Relaxed structures: Fm-3m Ag(111) on P-31m BaSb2O6(10-11)

16 cells of Ag(111) on 3 of BaSb2O6(10-11), with [2-31] along [2-1-1-3]; the film is strained by +2.7% and −0.9% in the plane and −0.5% along its normal. The learned potential PET-MAD placed the film on the substrate, for up to three pairs of terminations. DFT then relaxed up to 6 Å on each side of the interface, with the rest of the substrate held and the rest of the film rigid, and the same atoms of each slab alone.

The interface (Ag80Ba18O108Sb36), relaxed in r2SCAN+rVV10:
242
Lattice="2.6567 7.3711 0 -13.2835 7.3711 0 0 0 44.8" pbc="T T F"
O 0.386 1.651 6.57
O -3.724 4.401 6.607
O -7.584 9.022 6.57
O -2.271 9.022 6.57
O -11.694 11.772 6.607
O -6.381 11.772 6.607
Sb -5.27 3.341 7.282
Sb 0.043 3.341 7.282
O -6.306 5.062 7.315
O -0.992 5.062 7.315
Sb -7.927 10.712 7.282
O -8.963 12.433 7.315
Ba -10.748 7.717 7.602
Ba -5.435 7.717 7.602
Ba -0.122 7.717 7.602
O -1.682 2.744 8.117
O -9.652 10.115 8.117
O -4.339 10.115 8.117
Sb -7.975 4.484 8.268
Sb -2.661 4.484 8.268
Sb -10.631 11.855 8.268
O -8.579 6.346 8.722
O -3.265 6.346 8.722
O 2.048 6.346 8.722
O -4.256 3.458 8.954
O 1.058 3.458 8.954
O -6.913 10.829 8.954
O -11.632 7.466 10.117
O -6.319 7.466 10.117
O -1.005 7.466 10.117
O -7.32 4.647 10.155
O -2.006 4.647 10.155
O -9.976 12.018 10.155
Sb -7.971 6.458 10.639
Sb -2.658 6.458 10.639
Sb -10.628 13.829 10.639
O -1.015 0.771 10.974
O -8.985 8.143 10.974
O -3.672 8.143 10.974
Ba -5.356 3.263 11.319
Ba -0.042 3.263 11.319
Ba -8.012 10.634 11.319
O -9.606 5.729 11.54
O -4.292 5.729 11.54
O 1.021 5.729 11.54
Sb -10.627 7.416 11.855
Sb -5.313 7.416 11.855
Sb 0 7.416 11.855
O -3.271 1.878 12.354
O -6.949 6.394 12.372
O -1.636 6.394 12.372
O -11.242 9.249 12.354
O -5.928 9.249 12.354
O -9.606 13.765 12.372
O -1.021 2.982 13.736
O -8.991 10.353 13.736
O -3.678 10.353 13.736
O -10.012 7.498 13.753
O -4.699 7.498 13.753
O 0.615 7.498 13.753
Sb -2.657 1.96 14.252
Sb -10.627 9.331 14.252
Sb -5.313 9.331 14.252
O -3.678 3.647 14.567
O -11.648 11.018 14.567
O -6.334 11.018 14.567
Ba -7.97 6.124 14.851
Ba -2.657 6.124 14.851
Ba -10.627 13.495 14.851
O -12.262 8.602 15.135
O -6.949 8.602 15.135
O -1.636 8.602 15.135
Sb 0 2.917 15.45
Sb -7.97 10.289 15.45
Sb -2.657 10.289 15.45
O -5.928 4.75 15.949
O -0.615 4.75 15.949
O -8.585 12.122 15.949
O -1.636 1.896 15.966
O -9.606 9.267 15.966
O -4.292 9.267 15.966
O -4.699 3 17.348
O 0.615 3 17.348
O -8.991 5.854 17.33
O -3.678 5.854 17.33
O 1.636 5.855 17.33
O -7.355 10.371 17.348
Sb -5.313 4.833 17.847
Sb 0 4.833 17.847
Sb -7.97 12.204 17.847
O -11.648 6.519 18.162
O -6.334 6.519 18.162
O -1.021 6.519 18.162
Ba -2.657 1.626 18.446
Ba -10.627 8.997 18.446
Ba -5.313 8.997 18.446
O -6.949 4.104 18.73
O -1.636 4.104 18.73
O -9.606 11.475 18.73
Sb -7.97 5.79 19.045
Sb -2.657 5.79 19.045
Sb -10.627 13.161 19.045
O -8.585 7.623 19.544
O -3.271 7.623 19.544
O 2.042 7.623 19.544
O -4.292 4.768 19.561
O 1.021 4.768 19.561
O -6.949 12.139 19.561
O -7.355 5.872 20.943
O -2.042 5.872 20.943
O -11.648 8.727 20.925
O -6.334 8.727 20.925
O -1.021 8.727 20.925
O -10.012 13.243 20.943
Sb 0 0.334 21.441
Sb -7.97 7.705 21.441
Sb -2.657 7.705 21.441
O -3.677 9.387 21.74
O -1.01 2.03 21.777
O -8.985 9.392 21.773
Ba -5.304 4.49 21.987
Ba 0.006 4.519 22.119
Ba -8.027 11.893 22.146
O -4.279 6.97 22.324
O -9.59 6.987 22.357
O 1.029 7.003 22.364
Sb -10.627 8.677 22.65
Sb -5.31 8.653 22.616
Sb 0.005 8.694 22.656
O -12.248 7.606 23.132
O -6.929 7.606 23.14
O -5.991 10.452 23.091
O -3.259 3.151 23.159
O -1.626 7.653 23.151
O -11.245 10.486 23.171
O -6.478 4.245 24.381
O -4.686 8.751 24.497
O -2.088 1.409 24.587
O -1.029 4.289 24.643
O -10.095 8.695 24.571
O -9.036 11.502 24.663
Sb -5.442 10.532 24.998
Sb -2.656 3.262 25.076
Sb -10.712 10.534 25.123
O -3.746 4.959 25.223
O -6.4 12.221 25.315
O 1.623 4.903 25.352
Ba -8.042 7.291 25.476
Ba -2.624 7.378 25.527
Ba -10.567 14.681 25.518
O -7.007 9.742 25.85
O -4.365 2.601 25.965
Sb -5.434 4.281 26.011
O -12.381 9.858 25.951
Sb -0.02 4.364 26.412
Sb -8.013 11.555 26.401
O -0.675 6.216 26.732
O -4.306 10.54 26.663
O -8.635 13.401 26.719
O -5.944 5.933 26.801
O -1.815 3.32 26.868
O -9.733 10.398 26.869
Ag -4.27 2.655 28.832
Ag -2.44 4.986 28.846
Ag -10.882 6.519 28.843
Ag -0.608 7.248 28.76
Ag -11.927 9.19 28.779
Ag -1.463 2.151 28.87
Ag -8.056 5.97 28.924
Ag -6.265 8.265 28.914
Ag -9.06 8.751 28.853
Ag -4.433 10.504 28.943
Ag -10.083 11.523 28.921
Ag -5.213 5.489 28.955
Ag 2.221 6.859 28.989
Ag -3.43 7.765 28.984
Ag -7.2 11.058 28.955
Ag 0.452 4.518 29.051
Ag 0.099 2.866 31.246
Ag -2.694 3.369 31.188
Ag -5.516 3.816 31.211
Ag -0.877 5.669 31.23
Ag -3.681 6.104 31.238
Ag -6.513 6.605 31.246
Ag -9.346 7.081 31.191
Ag -12.136 7.555 31.206
Ag 0.921 7.969 31.207
Ag -1.838 8.426 31.201
Ag -7.525 9.382 31.233
Ag -10.349 9.831 31.198
Ag -5.668 11.674 31.241
Ag -8.511 12.156 31.224
Ag -4.702 8.895 31.252
Ag -11.316 12.579 31.278
Ag -0.156 1.268 33.557
Ag -2.979 1.729 33.557
Ag -1.152 4.032 33.557
Ag -3.975 4.493 33.557
Ag -6.798 4.953 33.557
Ag -9.62 5.414 33.557
Ag 0.674 6.335 33.557
Ag -2.148 6.796 33.557
Ag -4.971 7.257 33.557
Ag -7.794 7.718 33.557
Ag -10.617 8.178 33.557
Ag -3.145 9.56 33.557
Ag -5.968 10.021 33.557
Ag -8.79 10.482 33.557
Ag -11.613 10.942 33.557
Ag -9.787 13.246 33.557
Ag -1.425 2.381 35.881
Ag -4.248 2.842 35.881
Ag 0.401 4.685 35.881
Ag -2.421 5.146 35.881
Ag -5.244 5.606 35.881
Ag -8.067 6.067 35.881
Ag -10.89 6.528 35.881
Ag 2.228 6.988 35.881
Ag -0.595 7.449 35.881
Ag -3.418 7.91 35.881
Ag -6.24 8.37 35.881
Ag -9.063 8.831 35.881
Ag -11.886 9.292 35.881
Ag -4.414 10.674 35.881
Ag -7.237 11.135 35.881
Ag -10.059 11.595 35.881
Ag 0.13 3.032 38.221
Ag -2.693 3.492 38.221
Ag -5.515 3.953 38.221
Ag -0.866 5.796 38.221
Ag -3.689 6.256 38.221
Ag -6.512 6.717 38.221
Ag -9.334 7.178 38.221
Ag -12.157 7.639 38.221
Ag 0.96 8.099 38.221
Ag -1.862 8.56 38.221
Ag -4.685 9.021 38.221
Ag -7.508 9.481 38.221
Ag -10.331 9.942 38.221
Ag -5.681 11.785 38.221
Ag -8.504 12.245 38.221
Ag -11.327 12.706 38.221

The strained slab of Fm-3m Ag(111) alone (Ag80), relaxed in r2SCAN+rVV10:
80
Lattice="2.6567 7.3711 0 -13.2835 7.3711 0 0 0 22.4" pbc="T T F"
Ag -1.429 2.24 6.535
Ag -4.251 2.7 6.535
Ag 0.397 4.546 6.536
Ag -2.425 5.008 6.533
Ag -5.248 5.463 6.536
Ag -8.072 5.92 6.536
Ag -10.895 6.385 6.534
Ag 2.22 6.846 6.535
Ag -0.601 7.311 6.536
Ag -3.425 7.774 6.533
Ag -6.251 8.226 6.536
Ag -9.071 8.688 6.536
Ag -11.893 9.149 6.536
Ag -4.419 10.523 6.537
Ag -7.241 10.991 6.535
Ag -10.064 11.451 6.535
Ag 0.124 2.89 8.875
Ag -2.699 3.355 8.874
Ag -5.521 3.812 8.876
Ag -0.87 5.655 8.876
Ag -3.692 6.115 8.877
Ag -6.517 6.574 8.876
Ag -9.34 7.037 8.876
Ag -12.164 7.497 8.876
Ag 0.954 7.959 8.876
Ag -1.869 8.42 8.876
Ag -4.692 8.877 8.877
Ag -7.513 9.34 8.876
Ag -10.337 9.803 8.876
Ag -5.687 11.643 8.876
Ag -8.509 12.105 8.876
Ag -11.331 12.566 8.876
Ag -0.147 1.245 11.203
Ag -2.97 1.706 11.203
Ag -1.143 4.009 11.203
Ag -3.966 4.47 11.203
Ag -6.789 4.931 11.203
Ag -9.611 5.391 11.203
Ag 0.683 6.313 11.203
Ag -2.14 6.774 11.203
Ag -4.962 7.234 11.203
Ag -7.785 7.695 11.203
Ag -10.608 8.155 11.203
Ag -3.136 9.538 11.203
Ag -5.959 9.998 11.203
Ag -8.781 10.459 11.203
Ag -11.604 10.92 11.203
Ag -9.778 13.223 11.203
Ag -1.416 2.359 13.527
Ag -4.239 2.82 13.527
Ag 0.41 4.662 13.527
Ag -2.413 5.123 13.527
Ag -5.235 5.584 13.527
Ag -8.058 6.044 13.527
Ag -10.881 6.505 13.527
Ag 2.237 6.966 13.527
Ag -0.586 7.426 13.527
Ag -3.409 7.887 13.527
Ag -6.232 8.348 13.527
Ag -9.054 8.809 13.527
Ag -11.877 9.269 13.527
Ag -4.405 10.651 13.527
Ag -7.228 11.112 13.527
Ag -10.051 11.573 13.527
Ag 0.139 3.009 15.867
Ag -2.684 3.47 15.867
Ag -5.506 3.93 15.867
Ag -0.857 5.773 15.867
Ag -3.68 6.234 15.867
Ag -6.503 6.694 15.867
Ag -9.325 7.155 15.867
Ag -12.148 7.616 15.867
Ag 0.969 8.077 15.867
Ag -1.853 8.537 15.867
Ag -4.676 8.998 15.867
Ag -7.499 9.459 15.867
Ag -10.322 9.919 15.867
Ag -5.673 11.762 15.867
Ag -8.495 12.223 15.867
Ag -11.318 12.684 15.867
